Relaxed structures: amorphous SiO2/HfO2 with an oxide layer of 50% Ac and 50% Pm

Each slab has the added oxide between SiO2 below and HfO2 above. Learned potentials melted, quenched and relaxed it. DFT then relaxed only its middle, for up to 12 steps.

A slab (Ac4Hf24O108Pm4Si24), relaxed in r2SCAN:
164
Lattice="10.5 0 0 0 10.5 0 0 0 30" pbc="T T F"
O 2.996 5.014 5.33
O 5.366 3.873 5.731
O 5.246 6.572 5.671
Si 4.455 5.193 6.033
O 0.257 4.085 6.295
O 7.318 8.254 6.266
Si 1.819 4.564 6.398
O 7.016 1.911 6.47
O 10.146 8.079 6.62
Si 5.887 7.631 6.756
O 3.101 0.407 6.852
O 2.465 3.141 6.919
Si 5.922 2.995 6.991
O 4.772 8.794 7.009
O 1.563 6.036 7.061
Si 8.675 8.676 7.104
O 8.685 10.321 7.152
O 2.119 8.527 7.438
Si 8.118 1.306 7.504
Si 0.922 7.451 7.5
Si 3.167 1.871 7.599
O 9.255 2.443 7.615
Si 3.418 9.474 7.585
O 4.739 2.2 7.748
Si 10.026 3.853 7.748
O 4.248 5.209 7.691
O 6.521 4.073 8.082
O 9.201 5.213 8.149
O 6.17 6.789 8.129
O 8.483 7.932 8.529
Si 5.619 5.339 8.602
O 7.323 1.287 8.919
O 0.644 3.569 8.902
Si 9.276 6.598 9.048
O 0.328 7.123 8.994
O 2.486 1.594 9.055
O 3.622 9.763 9.187
Si 3.084 0.444 10.125
O 5.065 5.432 10.074
O 8.868 3.233 10.202
Si 7.616 2.159 10.272
Si 10.473 2.89 10.267
O 10.471 1.267 10.383
Pm 2.821 5.369 10.41
O 8.839 6.263 10.542
O 6.258 2.906 10.605
O 2.847 7.536 10.829
O 4.27 1.15 10.987
O 2.224 10.162 11.29
O 8.046 1.11 11.43
O 0.841 3.513 11.461
Si 9.584 0.625 11.607
Si 5.012 2.533 11.554
O 3.892 3.67 11.618
O 9.594 9.527 11.589
Si 2.422 8.566 11.957
Si 8.533 6.013 12.143
O 1.95 5.532 12.501
O 7.082 5.557 12.505
O 9.702 5.026 12.698
O 0.984 8.173 12.689
Si 0.74 4.544 12.786
Si 9.947 8.573 12.848
O 8.862 7.425 12.923
O 10.153 1.179 12.998
O 5.538 2.195 13.039
O 3.391 8.801 13.219
Pm 4.998 5.104 13.283
Ac 3.608 0.656 13.64
O 0.878 3.838 14.246
O 9.803 9.452 14.28
Si 10.47 0.564 14.495
O 1.533 0.377 14.644
O 3.506 3.595 14.648
O 4.077 6.312 14.919
O 6.143 4.439 15.135
Si 2.08 3.859 15.353
Ac 7.106 2.172 15.459
O 9.553 1.268 15.556
O 10.139 7.213 15.718
Ac 2.362 7.757 15.749
O 4.205 10.468 15.9
Si 9.579 8.712 15.97
O 8.665 3.612 16.258
O 2.215 5.163 16.338
O 8.035 8.919 16.261
O 1.841 2.611 16.388
Hf 4.531 4.83 16.369
Ac 8.026 5.843 16.434
O 0.275 9.492 16.694
O 4.888 2.765 16.848
O 5.701 6.225 17.029
Hf 3.392 1.32 17.058
Pm 10.271 2.581 17.466
O 7.035 1.366 17.849
Pm 6.271 9.535 17.956
O 2.049 0.473 18.228
O 1.858 7.84 18.342
O 9.837 4.75 18.455
O 7.283 7.544 18.518
O 9.766 0.742 18.628
O 4.388 4.54 18.595
O 7.026 4.456 18.608
O 4.537 0.964 18.687
O 9.812 7.928 18.728
O 4.629 7.953 18.679
Hf 0.54 9.639 18.817
Hf 5.842 2.695 18.868
Hf 0.486 6.309 18.992
Hf 5.828 6.214 19.102
O 2.191 2.666 19.763
O 7.354 9.772 19.928
O 2.058 5.938 20.101
Hf 3.276 7.983 20.118
Hf 3.136 0.794 20.196
Hf 8.541 0.942 20.199
Hf 3.205 4.258 20.237
Hf 8.482 4.376 20.176
Hf 8.375 7.963 20.194
O 7.293 2.577 20.273
O 1.939 9.609 20.331
O 4.634 2.712 20.636
O 9.745 2.743 20.608
O 7.318 6.129 20.553
O 9.857 6.189 20.642
O 9.805 9.664 20.649
O 4.517 6.222 20.681
O 4.419 9.684 20.691
O 3.377 0.939 22.305
O 8.628 0.939 22.295
O 3.379 4.417 22.304
O 8.629 4.416 22.296
O 3.391 7.927 22.3
O 8.642 7.927 22.291
O 0.658 0.929 22.501
O 5.906 0.929 22.5
O 0.659 4.422 22.502
O 5.907 4.422 22.5
O 0.669 7.926 22.492
O 5.917 7.926 22.488
Hf 4.79 2.676 22.791
Hf 10.042 2.675 22.785
Hf 4.803 6.175 22.782
Hf 10.055 6.174 22.778
Hf 4.802 9.677 22.784
Hf 10.055 9.676 22.776
Hf 2.132 0.927 23.892
Hf 7.385 0.928 23.884
Hf 2.134 4.422 23.891
Hf 7.385 4.422 23.884
Hf 2.14 7.924 23.885
Hf 7.392 7.925 23.876
O 8.687 6.174 24.247
O 8.687 9.679 24.245
O 0.984 2.675 24.314
O 3.428 2.678 24.273
O 6.237 2.677 24.313
O 8.679 2.677 24.264
O 0.995 6.178 24.309
O 3.436 6.175 24.255
O 6.247 6.18 24.305
O 0.994 9.672 24.308
O 3.436 9.678 24.256
O 6.248 9.673 24.306

A slab (Ac4Hf24O108Pm4Si24), relaxed in r2SCAN:
164
Lattice="10.5 0 0 0 10.5 0 0 0 30" pbc="T T F"
O 10.183 8.895 5.347
O 0.717 1.18 5.57
O 9.416 6.224 5.618
O 10.373 3.712 5.696
O 7.665 4.291 5.968
Si 0.645 10.102 6.042
O 4.187 0.811 6.065
O 5.076 3.48 6.11
Si 9.2 7.764 6.113
O 2.51 2.918 6.247
O 7.568 8.087 6.167
O 2.205 9.547 6.198
Si 9.216 4.729 6.272
Si 0.905 2.618 6.373
O 4.89 8.663 6.52
Si 3.995 2.358 6.639
Si 6.223 4.49 6.716
O 5.842 6.102 6.677
Si 3.746 9.859 6.739
Si 6.169 7.696 6.976
O 10.27 10.38 7.376
O 9.73 7.758 7.648
O 9.373 4.705 7.902
O 0.59 2.769 7.993
O 6.368 3.982 8.243
O 4.166 2.169 8.259
Si 9.988 9.17 8.389
O 3.679 10.112 8.359
O 6.127 0.39 8.54
O 6.428 7.874 8.599
Si 10.389 3.931 8.915
Si 4.596 0.791 9.021
O 0.977 9.071 9.009
O 8.571 9.499 9.066
Si 7.431 0.098 9.525
O 8.13 1.518 9.736
Si 6.212 4.216 9.826
O 2.412 6.832 9.813
O 0.431 5.276 9.863
O 8.426 6.573 9.887
Si 6.862 7.026 9.906
O 5.871 5.767 9.963
O 2.697 4.025 10.053
O 9.976 3.095 10.218
Si 1.568 8.203 10.292
O 3.921 1.164 10.446
O 5.13 3.321 10.576
Si 2.07 5.444 10.614
O 7.563 3.905 10.654
Si 8.56 2.633 10.822
Si 3.613 2.822 10.77
Si 9.742 6.283 10.812
O 0.142 7.607 10.907
O 6.747 10.229 10.925
O 6.553 7.71 11.335
O 2.421 9.027 11.323
Si 6.439 9.176 12.105
O 3.033 2.557 12.212
O 9.382 5.569 12.161
O 2.079 5.69 12.177
O 8.652 2.159 12.334
O 4.97 9.346 12.684
Pm 3.05 0.23 12.796
O 5.012 5.453 12.785
O 7.658 9.077 13.114
Pm 7.165 5.791 13.283
Pm 3.863 7.311 13.357
O 10.138 9.218 13.714
O 6.788 1.094 13.809
Si 7.981 2.222 13.848
O 7.36 3.699 14.131
Ac 3.99 3.774 14.132
Si 8.722 8.652 14.243
O 2.24 8.856 14.17
O 1.257 0.691 14.331
O 1.597 3.571 14.405
O 8.828 7.049 14.407
O 4.266 1.324 14.521
Ac 0.448 5.74 14.548
O 5.875 7.234 14.634
Si 0.905 9.628 14.685
O 9.088 1.797 14.937
Si 5.752 0.894 15.063
O 2.924 6.075 15.183
Hf 0.518 2.362 15.431
O 8.196 9.162 15.707
O 5.482 9.955 15.729
O 10.024 4.042 15.981
O 6.192 1.922 16.237
O 0.383 9.337 16.164
Hf 6.286 8.205 16.328
O 4.085 3.936 16.633
Hf 3.507 5.699 17.025
O 1.419 1.827 17.139
O 0.267 6.857 17.148
O 7.724 7.117 17.247
Ac 8.049 3.344 17.266
Hf 9.421 8.361 17.276
O 4.974 6.944 17.384
Ac 4.069 1.563 17.593
O 6.5 9.197 18.325
O 9.939 9.855 18.615
O 6.406 4.538 18.75
O 2.342 5.352 18.65
O 2.567 10.351 18.705
Hf 0.754 1.001 18.872
O 9.627 4.726 18.874
O 9.469 2.058 18.984
Hf 0.415 6.253 19.051
Pm 6.362 6.836 19.248
O 6.324 1.62 19.311
O 9.195 7.462 19.364
O 4.033 2.874 19.546
O 1.293 2.627 20.026
O 1.217 7.928 20.047
O 4.635 8.255 19.979
Hf 6.213 10.227 19.953
Hf 5.992 3.432 20.3
Hf 2.728 4.118 20.288
Hf 2.936 9.194 20.273
Hf 9.827 3.482 20.378
Hf 9.881 9.015 20.444
O 4.386 0.154 20.775
O 4.554 5.033 20.761
O 0.864 5.078 20.779
O 8.048 10.017 20.767
O 0.896 10.434 20.751
O 7.92 3.914 20.868
O 2.734 1.642 22.356
O 6.233 1.64 22.357
O 9.74 1.645 22.358
O 2.732 6.892 22.355
O 6.237 6.889 22.353
O 9.744 6.894 22.356
O 6.233 4.362 22.55
O 9.734 4.365 22.549
O 2.73 4.365 22.553
O 2.735 9.615 22.556
O 6.234 9.612 22.55
O 9.736 9.615 22.555
Hf 0.985 0.23 22.843
Hf 4.483 0.228 22.841
Hf 7.983 0.227 22.842
Hf 0.983 5.482 22.839
Hf 4.481 5.477 22.835
Hf 7.982 5.477 22.837
Hf 2.73 2.892 23.942
Hf 6.231 2.891 23.941
Hf 9.733 2.894 23.942
Hf 2.734 8.141 23.942
Hf 6.234 8.139 23.939
Hf 9.737 8.143 23.944
O 0.984 1.6 24.315
O 4.482 1.595 24.315
O 7.979 1.596 24.313
O 0.984 6.848 24.315
O 4.485 6.843 24.308
O 7.985 6.846 24.308
O 0.98 4.042 24.368
O 4.482 4.037 24.363
O 7.982 4.038 24.364
O 0.986 9.291 24.372
O 4.486 9.285 24.366
O 7.982 9.287 24.367

A slab (Ac4Hf24O108Pm4Si24), relaxed in r2SCAN:
164
Lattice="10.5 0 0 0 10.5 0 0 0 29" pbc="T T F"
O 1.71 0.561 5.013
O 2.025 3.406 5.14
O 2.77 6.049 5.402
O 9.518 6.581 5.392
O 8.828 3.955 5.451
O 4.935 7.755 5.515
O 2.35 8.626 5.52
O 10.242 9.147 5.486
Si 1.447 2 5.733
O 10.325 1.927 5.856
Si 1.227 9.735 5.856
O 7.623 1.511 5.961
Si 3.375 7.465 5.971
Si 2.111 4.739 6.116
O 7.717 8.217 6.067
Si 8.882 2.516 6.228
Si 9.522 5.212 6.235
Si 9.323 7.994 6.175
Si 6.15 8.318 6.487
O 0.576 4.932 6.614
O 5.924 9.937 6.579
Si 6.875 0.625 7.127
O 2.175 1.933 7.191
O 3.033 4.495 7.412
O 1.116 10.161 7.445
O 8.635 5.38 7.602
O 3.365 7.484 7.596
O 9.944 7.774 7.681
O 8.842 2.826 7.826
O 5.944 7.46 7.867
O 8.086 10.448 7.972
O 5.98 1.523 8.119
Si 1.67 0.915 8.343
Si 8.258 4.146 8.578
Si 4.543 7.228 8.685
O 6.67 3.954 8.801
Si 3.284 4.561 9.011
O 2.826 0.034 9.187
Si 5.7 2.732 9.181
O 4.169 3.217 9.253
Si 9.892 7.781 9.31
O 1.126 1.904 9.448
O 4.351 5.786 9.377
Si 8.562 0.009 9.543
O 4.388 8.329 9.844
O 9.659 9.344 9.773
O 1.932 4.872 9.86
O 0.815 7.24 9.866
O 9.215 1.39 10.049
O 8.926 4.043 10.033
O 8.694 6.908 10.005
Si 3.648 9.721 10.306
O 6.236 2.257 10.636
O 7.376 10.289 10.65
O 4.836 0.149 10.811
Si 1.215 6.002 10.898
Si 1.482 2.071 11.04
Si 9.28 2.767 10.973
Si 6.213 0.767 11.301
O 0.279 3.036 11.507
O 2.851 2.592 11.577
Si 8.739 6.287 11.555
O 2.872 9.224 11.631
O 1.117 0.608 11.715
O 10.28 5.702 11.662
O 7.547 5.335 12.055
O 2.243 6.316 12.065
O 8.47 2.369 12.278
Ac 4.657 6.614 12.455
O 8.636 7.63 12.505
Si 2.048 10.142 12.734
Pm 9.493 0.109 12.854
O 6.379 0.926 12.869
O 4.769 4.4 13.148
O 0.836 9.239 13.318
Pm 6.805 3.523 13.402
O 2.982 0.474 13.693
Ac 2.978 2.932 13.935
Si 8.02 7.752 14.052
O 6.45 7.346 14.222
O 8.136 9.38 14.214
O 10.48 1.445 14.37
O 3.574 7.127 14.45
Ac 1.204 7.206 14.677
Pm 6.353 0.229 15.035
O 9.006 6.888 15.012
O 5.213 2.264 15.097
O 8.188 3.243 15.329
O 1.618 4.702 15.38
Hf 9.601 2.019 15.943
Pm 4.944 7.064 16.179
O 8.316 0.49 16.296
O 5.854 4.819 16.295
O 1.562 8.985 16.392
O 5.23 9.437 16.383
Ac 8.436 5.275 16.838
Hf 5.142 3.149 16.868
O 3.171 3.102 17.22
O 10.392 3.409 17.264
Hf 1.659 4.629 17.307
O 6.909 6.974 17.518
O 0.189 6.138 17.631
O 3.137 6.081 17.588
O 6.293 1.447 17.662
O 10.363 0.96 17.785
O 3.216 0.511 18.04
Hf 1.393 9.927 17.987
Hf 8.552 10.299 18.147
Hf 5.074 10.162 18.213
O 9.899 8.93 18.416
O 4.633 8.322 18.768
O 6.952 9.393 18.904
O 5.059 3.339 19.037
O 8.389 3.413 19.04
O 1.57 3.45 19.229
O 1.779 8.422 19.234
Hf 3.163 2.172 19.296
Hf 10.312 2.436 19.256
Hf 10.47 7.192 19.311
Hf 3.259 6.964 19.375
Hf 6.634 7.402 19.36
Hf 6.745 2.38 19.486
O 8.533 6.518 19.747
O 8.528 0.974 19.788
O 5.03 0.914 19.924
O 1.451 0.995 19.858
O 1.522 6.01 19.943
O 5.099 6.146 19.922
O 3.276 2.136 21.518
O 6.777 2.144 21.524
O 10.27 2.14 21.513
O 3.285 7.385 21.514
O 6.792 7.392 21.518
O 10.275 7.386 21.509
O 3.281 4.858 21.714
O 6.78 4.864 21.721
O 10.28 4.858 21.71
O 3.283 10.11 21.706
O 6.781 10.114 21.713
O 10.278 10.113 21.703
Hf 1.529 0.725 21.992
Hf 5.031 0.728 22.004
Hf 8.529 0.732 21.998
Hf 1.53 5.971 21.996
Hf 5.031 5.976 22.003
Hf 8.534 5.979 22
Hf 3.277 3.387 23.106
Hf 6.778 3.394 23.11
Hf 10.277 3.388 23.102
Hf 3.283 8.639 23.096
Hf 6.786 8.641 23.102
Hf 10.281 8.64 23.092
O 1.522 2.091 23.467
O 5.024 2.094 23.48
O 8.53 2.098 23.476
O 1.528 4.534 23.53
O 5.025 4.537 23.534
O 8.53 4.542 23.531
O 1.531 7.343 23.462
O 5.036 7.344 23.473
O 8.541 7.348 23.475
O 1.532 9.785 23.517
O 5.031 9.785 23.526
O 8.534 9.791 23.524

A slab (Ac4Hf24O108Pm4Si24), relaxed in r2SCAN:
164
Lattice="10.5 0 0 0 10.5 0 0 0 30" pbc="T T F"
O 8.546 9.016 5.412
O 9.991 1.163 5.609
O 8.214 6.169 5.642
O 1.482 3.083 6.037
O 9.409 3.753 6.055
O 6.736 4.058 6.238
Si 7.879 7.685 6.176
Si 9.007 10.452 6.164
O 2.165 5.665 6.321
O 6.249 7.796 6.331
O 7.59 0.715 6.38
Si 10.462 2.546 6.398
Si 8.198 4.75 6.485
O 3.49 7.952 6.624
O 4.088 3.887 6.658
Si 2.477 4.132 6.805
O 5.176 10.099 6.847
Si 4.969 8.501 7.069
Si 2.273 7.023 7.219
Si 5.566 3.624 7.286
O 0.841 7.789 7.268
Si 6.334 0.602 7.399
O 9.816 9.944 7.489
O 5.664 2.043 7.599
O 8.616 7.689 7.613
O 10.492 2.224 7.981
Si 10.016 8.405 7.989
O 8.33 4.993 8.101
O 2.137 4.033 8.39
O 5.89 4.426 8.685
O 2.608 6.528 8.744
O 4.992 8.235 8.658
O 6.987 0.029 8.764
Si 7.31 4.896 9.366
Si 0.115 1.836 9.538
O 10.3 8.256 9.526
O 1.378 0.782 9.584
Si 2.111 5.179 9.552
O 9.286 0.935 9.709
Si 7.946 0.221 10.09
Si 4.417 8.736 10.079
O 2.826 9.07 10.101
O 0.769 5.607 10.259
O 7.095 6.174 10.347
O 7.673 3.665 10.398
O 0.166 2.967 10.646
O 5.035 10.179 10.589
O 3.126 4.507 10.658
Si 1.916 10.284 10.708
Si 9.952 8.633 11.023
O 8.435 9.407 10.984
O 7.164 1.162 11.14
O 4.841 7.56 11.111
O 5.065 2.493 11.194
Si 6.849 2.693 11.46
O 0.679 9.606 11.518
Si 5.987 6.486 11.589
O 2.911 0.724 11.662
Si 4.559 0.814 11.665
Pm 9.867 4.831 11.679
Si 4.108 3.935 11.769
O 5.292 5.033 11.873
O 9.687 7.413 12.005
O 7.082 3.184 12.918
O 6.684 7.063 12.889
O 5.156 0.558 13.104
O 3.54 3.32 13.116
O 10.103 1.316 13.2
Pm 8.309 8.515 13.562
O 0.289 4.796 13.685
Pm 1.588 2.106 14.006
Si 9.364 0.817 14.533
Pm 4.504 9.176 14.512
O 2.682 0.253 14.659
O 7.73 0.801 14.694
Ac 5.751 2.491 14.837
O 9.186 6.792 14.826
O 4.437 6.913 14.928
O 9.76 9.76 14.861
Si 10.481 5.738 14.98
O 6.759 8.851 15.432
O 1.194 6.728 15.462
O 10.01 1.858 15.638
O 7.336 4.151 15.736
Ac 6.681 6.433 16.014
O 4.976 0.325 16.197
O 2.787 4.669 16.244
O 10.12 4.754 16.22
O 2.239 2.144 16.288
O 3.017 8.736 16.288
Hf 3.112 6.678 16.365
Hf 8.911 3.227 16.556
Hf 2.91 0.186 16.714
Ac 10.283 8.381 16.842
Hf 6.989 10.482 16.764
O 7.212 1.966 16.987
Si 2.619 3.419 17.2
O 4.785 6.497 17.656
O 8.705 10.034 17.729
O 1.162 10.244 17.734
O 4.041 3.091 17.941
O 8.178 6.863 17.862
O 2.313 6.852 18.419
O 9.172 3.244 18.539
O 1.605 3.491 18.524
O 6.43 10.406 18.748
O 3.41 0.079 18.834
Ac 6.639 3.262 19.214
O 10.187 8.067 19.383
Hf 4.152 6.635 19.544
Hf 1.496 10.448 19.657
Hf 8.455 10.375 19.724
O 10.23 1.019 19.81
Hf 8.503 6.78 19.775
Hf 0.065 3.221 19.877
Hf 3.466 3.32 19.931
O 4.852 4.816 19.923
O 10.213 5.328 19.96
Hf 1.105 6.804 19.992
O 4.928 8.346 20.046
Hf 4.95 10.339 20.07
O 4.861 1.901 20.246
O 2.03 1.822 20.442
O 7.508 5.215 20.418
O 7.754 8.601 20.428
O 7.614 1.488 20.471
O 2.375 5.173 20.462
O 2.04 8.638 20.467
O 3.678 3.363 22.047
O 3.68 6.862 22.045
O 3.679 10.36 22.045
O 8.928 3.365 22.054
O 8.93 6.861 22.052
O 8.931 10.362 22.054
O 1.15 3.366 22.242
O 6.402 3.368 22.245
O 1.152 6.866 22.244
O 6.404 6.868 22.247
O 1.151 10.367 22.245
O 6.403 10.369 22.244
Hf 2.265 1.617 22.529
Hf 7.517 1.617 22.537
Hf 2.266 5.116 22.53
Hf 7.518 5.117 22.539
Hf 2.267 8.616 22.53
Hf 7.519 8.617 22.538
Hf 4.931 3.366 23.631
Hf 10.183 3.366 23.636
Hf 4.931 6.866 23.632
Hf 10.183 6.865 23.636
Hf 4.93 10.365 23.63
Hf 10.183 10.366 23.637
O 3.636 1.615 24
O 8.887 1.618 24.01
O 3.637 5.118 24.002
O 8.888 5.118 24.012
O 3.637 8.614 24.003
O 8.889 8.613 24.011
O 0.829 1.617 24.058
O 6.077 1.617 24.058
O 0.83 5.115 24.056
O 6.077 5.116 24.059
O 0.829 8.617 24.057
O 6.077 8.619 24.058

A slab (Ac4Hf24O108Pm4Si24), relaxed in r2SCAN:
164
Lattice="10.5 0 0 0 10.5 0 0 0 30" pbc="T T F"
O 1.194 2.421 5.316
O 9.444 0.815 5.675
O 3.773 2.955 5.741
O 1.853 4.984 5.698
O 1.628 7.661 5.794
O 5.391 8.342 5.95
Si 2.246 3.444 6.034
O 3.962 6.274 6.02
O 7.312 9.922 5.974
O 5.031 0.62 6.09
Si 0.433 1.247 6.138
O 1.341 10.381 6.095
O 9.752 8.802 6.264
Si 2.404 6.354 6.388
O 6.418 5.698 6.521
Si 0.856 8.887 6.532
Si 8.786 10.09 6.527
Si 4.861 2.137 6.648
Si 5.823 9.786 6.563
O 6.269 3.005 6.66
Si 5.295 6.881 6.663
Si 6.443 4.4 7.513
O 0.125 1.775 7.641
O 2.088 3.343 7.632
O 2.34 6.485 8.018
O 1.108 8.76 8.13
O 8.699 10.322 8.143
O 4.353 1.982 8.199
O 5.719 9.681 8.192
O 5.27 7.155 8.265
O 5.158 4.375 8.508
O 7.704 4.504 8.544
Si 0.986 2.712 8.621
Si 1.553 7.498 9.031
Si 5.941 8.342 9.121
Si 4.329 3.225 9.227
O 0.121 3.906 9.268
O 0.141 6.658 9.314
O 7.484 8.611 9.641
Si 8.168 10.117 9.65
O 1.758 1.867 9.772
O 3.102 4.127 9.752
O 6.991 0.662 10.134
Si 10.487 5.283 10.108
Si 7.606 4.549 10.228
O 2.328 7.844 10.346
O 4.994 2.582 10.536
O 5.244 7.936 10.569
O 6.381 5.504 10.696
O 9.014 5.158 10.783
O 9.303 10.248 10.788
O 7.43 3.079 10.95
Si 6.341 1.85 11.036
Si 2.739 4.678 11.201
O 1.21 5.237 11.203
Si 1.973 1.841 11.383
Si 5.372 6.525 11.473
O 3.127 0.783 11.72
O 3.857 5.762 11.698
O 0.457 1.62 11.944
Si 10.181 0.148 12.137
O 2.481 3.286 12.055
O 5.782 1.101 12.402
O 0.802 9.588 12.393
Pm 2.399 8.164 12.556
O 5.883 7.027 12.876
Si 4.19 0.67 12.985
Pm 6.651 9.15 13.083
O 4.37 9.567 13.187
O 9.108 0.355 13.346
O 0.724 6.786 13.264
Ac 0.4 3.975 13.809
O 3.699 1.469 14.237
O 8.802 2.779 14.492
Si 9.447 1.31 14.751
Si 0.546 7.08 14.848
O 0.544 1.591 14.889
O 6.684 9.728 15.069
O 2.088 7.5 15.337
O 10.197 8.359 15.427
O 2.099 3.725 15.47
O 0.029 5.672 15.452
O 7.599 7.293 15.942
O 8.738 0.61 15.992
Hf 2.514 1.768 16.089
Pm 6.599 2.643 16.254
O 5.257 4.499 16.28
Hf 8.278 9.093 16.42
O 2.256 10.223 16.381
Pm 3.168 5.567 16.609
Ac 4.708 9.477 16.619
O 7.875 4.423 16.728
O 4.388 1.625 16.846
Hf 6.542 5.951 16.932
O 4.787 7.086 17.037
Hf 1.115 8.714 17.117
Ac 10.064 4.124 17.396
O 1.488 6.802 17.812
O 6.911 9.378 17.823
O 1.789 2.398 17.939
O 9.757 9.078 17.857
O 6.829 2.355 18.446
O 3.293 5.092 18.886
O 6.655 6.011 18.931
O 1.529 9.359 18.968
O 4.567 9.682 19.046
O 9.712 2.402 19.061
O 9.871 5.775 19.07
Ac 4.478 2.416 19.355
Hf 1.466 6.133 19.736
Hf 1.081 2.193 19.832
Hf 6.648 9.459 19.825
O 8.343 0.14 19.891
Hf 9.905 9.344 19.921
Hf 4.745 6.067 19.984
Hf 7.946 2.178 20.075
O 8.244 8.092 20.123
O 3.047 7.357 20.227
O 2.774 0.994 20.254
Hf 8.335 5.999 20.251
Hf 3.069 9.482 20.273
O 1.094 4.16 20.427
O 0.299 0.548 20.627
O 6.029 0.824 20.574
O 8.091 4.099 20.556
O 5.377 4.3 20.592
O 0.413 7.651 20.613
O 5.689 7.777 20.613
O 4.322 2.448 22.172
O 9.572 2.449 22.17
O 4.321 5.951 22.171
O 9.571 5.951 22.169
O 4.321 9.448 22.169
O 9.571 9.451 22.169
O 1.6 2.442 22.366
O 6.849 2.443 22.367
O 1.599 5.941 22.366
O 6.85 5.941 22.368
O 1.599 9.442 22.366
O 6.849 9.442 22.366
Hf 0.486 0.692 22.655
Hf 5.736 0.691 22.654
Hf 0.487 4.192 22.654
Hf 5.737 4.193 22.656
Hf 0.487 7.692 22.652
Hf 5.737 7.692 22.654
Hf 3.072 2.441 23.756
Hf 8.323 2.442 23.756
Hf 3.072 5.941 23.755
Hf 8.323 5.942 23.754
Hf 3.073 9.44 23.754
Hf 8.323 9.442 23.755
O 4.368 0.694 24.127
O 9.618 0.697 24.128
O 4.367 4.196 24.127
O 9.618 4.197 24.125
O 4.368 7.696 24.128
O 9.618 7.697 24.125
O 1.927 0.691 24.18
O 7.178 0.692 24.179
O 1.927 4.191 24.181
O 7.177 4.192 24.183
O 1.927 7.691 24.178
O 7.178 7.692 24.18

A slab (Ac4Hf24O108Pm4Si24), relaxed in r2SCAN:
164
Lattice="10.5 0 0 0 10.5 0 0 0 30" pbc="T T F"
O 4.05 3.231 5.36
O 6.595 4.036 5.432
O 1.349 4.02 5.612
O 7.47 6.649 5.623
O 6.12 1.372 5.769
O 3.249 5.728 5.843
O 5.039 7.69 5.778
Si 5.555 2.891 5.944
O 9.084 4.483 6.031
O 6.96 9.418 5.979
Si 2.902 4.169 6.092
Si 7.578 5.099 6.197
Si 6.583 7.89 6.259
O 8.576 0.774 6.451
Si 0.034 3.964 6.597
Si 3.808 7.034 6.607
Si 7.029 0.372 6.705
O 2.605 8.134 6.716
O 0.534 10.145 6.949
O 0.008 2.388 6.984
Si 9.966 0.881 7.261
O 5.448 2.96 7.551
Si 1.488 8.949 7.602
O 2.979 3.756 7.684
O 6.995 5.216 7.732
O 0.316 5.029 7.788
O 6.71 7.757 7.883
O 4.504 6.445 7.981
O 0.514 7.755 8.158
O 6.599 0.377 8.33
Si 4.164 3.02 8.508
Si 6.077 6.374 8.45
O 2.411 9.719 8.688
O 9.461 0.794 8.791
Si 0.559 6.25 8.799
O 3.743 1.508 8.916
Si 3.394 0.137 9.656
O 9.643 5.822 9.744
O 1.883 6.276 9.688
O 4.698 3.821 9.835
O 9.287 3.129 9.932
Si 6.522 10.357 9.853
O 5.822 6.259 10.022
O 4.905 9.981 9.951
Si 9.039 1.534 10.175
O 7.397 1.122 10.538
Si 8.905 4.596 10.548
O 7.176 9.072 10.588
O 7.249 4.358 10.652
Si 5.703 4.76 10.719
Ac 3.442 7.626 10.985
O 2.706 0.055 11.062
O 9.777 1.036 11.495
O 8.151 7.102 12.033
O 9.267 4.721 12.127
O 4.926 5.104 12.086
Si 7.019 8.287 12.055
O 5.506 7.811 12.336
O 1.829 8.3 12.639
O 2.587 5.837 12.971
Si 8.955 6.067 13.028
Ac 1.497 0.493 13.085
Pm 8.023 0.883 13.088
O 7.383 9.264 13.301
Si 3.93 4.947 13.4
O 10.449 6.585 13.415
O 3.734 3.337 13.512
Si 1.492 7.006 13.547
O 6.381 2.434 13.769
O 4.076 0.856 14.17
Si 4.822 2.27 14.239
O 9.793 0.837 14.296
O 8.023 5.781 14.299
O 4.521 5.491 14.781
O 1.839 7.275 15.095
Ac 6.08 7.532 15.168
O 1.781 10.011 15.161
Pm 7.695 3.899 15.748
O 4.87 2.628 15.848
Si 2.341 8.64 15.835
O 10.067 3.403 15.89
O 3.97 8.732 15.852
Ac 10.136 0.973 16.646
Pm 3.921 0.513 16.668
O 7.756 2.044 17.016
Pm 4.135 4.362 16.99
O 6.296 5.415 16.986
O 6.869 8.736 16.972
O 2.145 1.822 17.141
Si 10.413 4.273 17.213
O 1.327 5.088 17.302
O 1.768 8.819 17.306
O 9.033 5.13 17.434
O 0.074 3.192 18.505
O 5.406 3.226 18.533
O 5.76 0.28 18.614
O 8.464 0.188 18.805
Hf 7.335 5.487 18.768
Hf 7.158 9.136 18.832
O 0.622 0.203 18.918
Hf 7.055 1.9 18.931
O 3.184 7.129 18.938
O 3.163 0.179 18.972
O 2.924 3.805 19.018
O 8.146 7.304 18.97
O 0.571 7.255 19.073
Hf 1.844 1.911 19.176
O 7.965 3.682 19.257
Hf 1.796 5.628 19.253
Hf 1.773 8.946 19.293
O 5.585 5.555 19.92
O 5.615 8.758 20.152
Hf 4.574 0.174 20.401
Hf 4.503 3.596 20.37
Hf 9.732 0.205 20.482
Hf 9.602 3.599 20.469
O 0.342 5.228 20.523
Hf 4.431 7.143 20.495
Hf 9.597 7.248 20.465
O 5.674 1.899 20.655
O 0.408 1.999 20.693
O 3.166 1.946 20.83
O 0.361 8.993 20.784
O 8.35 1.825 20.858
O 3.159 5.449 20.943
O 8.36 5.523 20.879
O 3.157 8.923 20.908
O 8.344 9.001 20.864
O 4.278 0.187 22.563
O 9.527 0.188 22.556
O 4.275 3.684 22.564
O 9.525 3.685 22.558
O 4.273 7.182 22.557
O 9.522 7.183 22.552
O 1.742 7.185 22.746
O 6.993 7.184 22.746
O 1.748 0.187 22.757
O 6.995 0.183 22.753
O 1.745 3.685 22.758
O 6.994 3.682 22.756
Hf 2.862 1.936 23.048
Hf 8.111 1.934 23.041
Hf 2.859 5.436 23.041
Hf 8.109 5.434 23.035
Hf 2.859 8.934 23.039
Hf 8.109 8.933 23.033
Hf 0.272 0.183 24.144
Hf 5.523 0.181 24.148
Hf 0.27 3.684 24.146
Hf 5.523 3.683 24.149
Hf 0.27 7.184 24.138
Hf 5.522 7.182 24.141
O 4.225 1.937 24.527
O 9.473 1.936 24.518
O 4.223 5.437 24.519
O 9.472 5.439 24.514
O 4.225 8.932 24.513
O 9.474 8.935 24.509
O 1.416 1.935 24.571
O 6.668 1.931 24.567
O 1.414 5.437 24.565
O 6.667 5.435 24.563
O 1.417 8.931 24.563
O 6.668 8.93 24.563
